Relaxed point defects in HfC4Al4 (P-3m1)

Each is one defect in a periodic cell, named by the atoms that it adds and removes. Nearby atoms may have rearranged, and its site needn't be the most stable one. Unless it was free, the lattice is the bulk crystal's, which may come from another functional.

One Al vacancy (Al83C84Hf21), relaxed in r2SCAN:
188
Lattice="-8.3105 -2.8788 0 6.6484 -5.7577 0 0 0 32.9192" pbc="T T T"
Hf -3.323 -5.758 0.002
Hf 0 -5.757 0.003
Hf 3.324 -5.758 0.003
Hf -4.987 -2.879 0.002
Hf -1.663 -2.878 0.002
Hf 1.662 -2.879 0.003
Hf 0 0 0.003
C -1.662 -6.717 1.346
C 1.662 -6.717 1.348
C -6.648 -3.838 1.346
C -3.324 -3.838 1.346
C 0 -3.838 1.348
C 3.324 -3.839 1.348
C -1.662 -0.96 1.346
Hf 0.001 -7.676 2.658
Hf -4.984 -4.8 2.659
Hf -1.662 -4.796 2.659
Hf 1.662 -4.798 2.665
Hf 4.985 -4.797 2.658
Hf -3.326 -1.92 2.659
Hf 0 -1.921 2.658
C -3.323 -5.757 4.046
C 0 -5.757 4.045
C 3.323 -5.758 4.045
C -4.986 -2.88 4.046
C -1.663 -2.878 4.046
C 1.663 -2.879 4.045
C 0 0 4.049
Al -1.661 -6.709 4.938
Al -6.642 -3.843 4.938
Al -1.669 -0.963 4.938
Al 1.661 -6.719 4.961
Al -3.324 -3.838 4.96
Al -0.001 -3.837 4.961
Al 3.326 -3.838 4.961
C -1.661 -6.706 6.88
C 1.659 -6.718 6.902
C -6.639 -3.845 6.88
C -3.324 -3.838 6.901
C 0 -3.835 6.902
C 3.327 -3.84 6.902
C -1.672 -0.964 6.88
Al 0 0 7.133
Al -3.323 -5.759 7.249
Al -4.988 -2.879 7.249
Al -1.661 -2.878 7.249
Al 0 -5.754 7.252
Al 3.322 -5.76 7.252
Al 1.665 -2.88 7.252
Al -1.661 -6.734 9.118
Al 1.658 -6.72 9.094
Al -6.664 -3.831 9.118
Al -3.324 -3.838 9.082
Al -0.001 -3.833 9.094
Al 3.329 -3.84 9.094
Al -1.648 -0.95 9.118
C 0 0 9.26
C -3.319 -5.757 9.409
C -0.004 -5.755 9.404
C 3.324 -5.762 9.404
C -4.988 -2.884 9.409
C -1.666 -2.875 9.409
C 1.666 -2.877 9.404
Al -0.046 -5.765 11.348
Al 3.353 -5.794 11.348
Al 1.679 -2.836 11.348
Al -3.28 -5.776 11.353
Al -5.024 -2.908 11.353
Al -1.669 -2.832 11.353
C 1.628 -6.718 12.286
C 3.342 -3.868 12.286
C -3.324 -3.838 12.305
C 0.017 -3.808 12.286
C -1.665 -6.565 12.387
C -6.516 -3.912 12.387
C -1.792 -1.038 12.387
Al -0.123 -7.74 13.163
Al 5.102 -4.873 13.163
Al 1.662 -4.798 13.24
Al 0.007 -1.781 13.163
Al -4.94 -4.834 13.288
Al -1.654 -4.74 13.288
Al -3.378 -1.941 13.288
C -0.017 -7.685 15.148
C 5.002 -4.809 15.148
C 0.002 -1.9 15.148
C -4.964 -4.82 15.223
C -1.654 -4.768 15.223
C 1.662 -4.798 15.18
C -3.354 -1.927 15.223
Al -1.664 -6.701 15.466
Al 1.632 -6.72 15.484
Al 3.342 -3.863 15.484
Al -6.634 -3.845 15.466
Al -3.324 -3.838 15.545
Al 0.012 -3.811 15.484
Al -1.675 -0.969 15.466
Al -0.014 -7.685 17.314
Al -4.986 -4.814 17.335
Al -1.648 -4.79 17.335
Al 1.662 -4.798 17.324
Al 5 -4.806 17.314
Al -3.338 -1.911 17.335
Al 0 -1.903 17.314
C -1.662 -6.713 17.695
C 1.642 -6.716 17.695
C 3.333 -3.857 17.695
C -6.644 -3.841 17.695
C -3.324 -3.838 17.71
C 0.012 -3.822 17.695
C -1.666 -0.962 17.695
Al -1.662 -6.717 19.613
Al 1.652 -6.717 19.614
Al -6.648 -3.838 19.613
Al -3.324 -3.838 19.623
Al 0.006 -3.83 19.614
Al 3.329 -3.848 19.614
Al -1.662 -0.96 19.613
C -0.002 -7.677 20.617
C -4.986 -4.801 20.615
C -1.66 -4.797 20.615
C 1.662 -4.798 20.615
C 4.988 -4.799 20.617
C -3.326 -1.918 20.615
C 0 -1.918 20.617
Al -3.324 -5.76 21.609
Al -0.002 -5.755 21.608
Al 3.323 -5.761 21.608
Al -4.988 -2.878 21.609
Al -1.66 -2.878 21.609
Al 1.665 -2.879 21.608
Al 0 0 21.609
C -3.324 -5.758 23.528
C 0 -5.757 23.528
C 3.324 -5.758 23.528
C -4.986 -2.879 23.528
C -1.662 -2.879 23.528
C 1.662 -2.879 23.528
C 0 0 23.529
Al 0 -7.677 23.881
Al -4.986 -4.798 23.882
Al -1.662 -4.798 23.882
Al 1.662 -4.798 23.882
Al 4.986 -4.798 23.881
Al -3.324 -1.919 23.882
Al 0 -1.919 23.881
Al -3.324 -5.758 25.718
Al 0 -5.758 25.717
Al 3.324 -5.758 25.717
Al -4.986 -2.879 25.718
Al -1.662 -2.879 25.718
Al 1.662 -2.879 25.717
Al 0 0 25.717
C 0 -7.677 26.036
C -4.986 -4.798 26.036
C -1.662 -4.798 26.036
C 1.662 -4.798 26.036
C 4.986 -4.798 26.036
C -3.324 -1.919 26.036
C 0 -1.919 26.036
Al 0 -7.677 27.976
Al -4.986 -4.798 27.976
Al -1.662 -4.798 27.976
Al 1.662 -4.798 27.976
Al 4.986 -4.798 27.976
Al -3.324 -1.919 27.976
Al 0 -1.919 27.976
C -3.324 -5.758 28.879
C 0 -5.757 28.879
C 3.324 -5.758 28.879
C -4.986 -2.879 28.879
C -1.662 -2.879 28.879
C 1.662 -2.879 28.879
C 0 0 28.879
Hf -1.662 -6.717 30.265
Hf 1.662 -6.717 30.265
Hf -6.649 -3.838 30.265
Hf -3.324 -3.838 30.264
Hf 0 -3.838 30.265
Hf 3.324 -3.839 30.265
Hf -1.662 -0.959 30.265
C 0 -7.677 31.58
C -4.986 -4.798 31.581
C -1.662 -4.798 31.581
C 1.662 -4.798 31.582
C 4.986 -4.798 31.58
C -3.324 -1.919 31.581
C 0 -1.92 31.58
